Relaxed crystal structures

Al2GeSe4 (P-3m1), relaxed in r2SCAN+D4:
{"group": "P-3m1", "cell": {"a": 3.886, "c": 13.222}, "sites": [["Ge", "1a", 0, 0, 0], ["Se", "2d", "1/3", "2/3", 0.1194], ["Al", "2d", "1/3", "2/3", 0.2931], ["Se", "2d", "2/3", "1/3", 0.3716]]}

Ga2GeSe4 (P-3m1), relaxed in r2SCAN+D4:
{"group": "P-3m1", "cell": {"a": 3.888, "c": 13.245}, "sites": [["Ge", "1a", 0, 0, 0], ["Se", "2d", "1/3", "2/3", 0.1192], ["Ga", "2d", "1/3", "2/3", 0.2947], ["Se", "2d", "2/3", "1/3", 0.3754]]}

GeSi4Br2 (P-3m1), relaxed in r2SCAN+D4:
{"group": "P-3m1", "cell": {"a": 3.889, "c": 26.026}, "sites": [["Ge", "2d", "1/3", "2/3", 0.0169], ["Si", "2d", "1/3", "2/3", 0.1094], ["Si", "2d", "2/3", "1/3", 0.138], ["Br", "2d", "2/3", "1/3", 0.2237], ["Br", "2d", "1/3", "2/3", 0.3403], ["Si", "2d", "1/3", "2/3", 0.4259], ["Si", "2c", 0, 0, 0.4548]]}

GeSi4Cl2 (P-3m1), relaxed in r2SCAN+D4:
{"group": "P-3m1", "cell": {"a": 3.874, "c": 25.075}, "sites": [["Ge", "2d", "1/3", "2/3", 0.0176], ["Si", "2d", "1/3", "2/3", 0.1135], ["Si", "2d", "2/3", "1/3", 0.1435], ["Cl", "2d", "2/3", "1/3", 0.2258], ["Cl", "2d", "1/3", "2/3", 0.3407], ["Si", "2d", "1/3", "2/3", 0.4229], ["Si", "2c", 0, 0, 0.4531]]}

GeSi4H2 (P-3m1), relaxed in r2SCAN+D4:
{"group": "P-3m1", "cell": {"a": 3.871, "c": 19.406}, "sites": [["Ge", "2d", "1/3", "2/3", 0.0227], ["Si", "2d", "1/3", "2/3", 0.1465], ["Si", "2d", "2/3", "1/3", 0.1846], ["H", "2d", "2/3", "1/3", 0.2614], ["H", "2d", "1/3", "2/3", 0.3243], ["Si", "2d", "1/3", "2/3", 0.4011], ["Si", "2c", 0, 0, 0.4395]]}

GeSi4H2 (Cmcm), relaxed in r2SCAN+D4:
{"group": "Cmcm", "cell": {"a": 23.585, "b": 5.442, "c": 3.879}, "sites": [["Ge", "4c", 0, 0.1326, 0.25], ["Si", "8g", 0.084, 0.3773, 0.25], ["Si", "8g", 0.1642, 0.1218, 0.25], ["H", "8g", 0.215, 0.2863, 0.25]]}

GeSi4H2 (P3m1), relaxed in r2SCAN+D4:
{"group": "P3m1", "cell": {"a": 3.869, "c": 19.5}, "sites": [["H", "1c", "2/3", "1/3", 0], ["Si", "1c", "2/3", "1/3", 0.0765], ["Si", "1b", "1/3", "2/3", 0.1145], ["Ge", "1b", "1/3", "2/3", 0.2376], ["Ge", "1c", "2/3", "1/3", 0.2829], ["Si", "1c", "2/3", "1/3", 0.406], ["Si", "1b", "1/3", "2/3", 0.4458], ["Si", "1b", "1/3", "2/3", 0.5673], ["Si", "1c", "2/3", "1/3", 0.6058], ["H", "1c", "2/3", "1/3", 0.6822], ["H", "1b", "1/3", "2/3", 0.7471], ["Si", "1b", "1/3", "2/3", 0.8234], ["Si", "1a", 0, 0, 0.86], ["H", "1a", 0, 0, 0.9364]]}
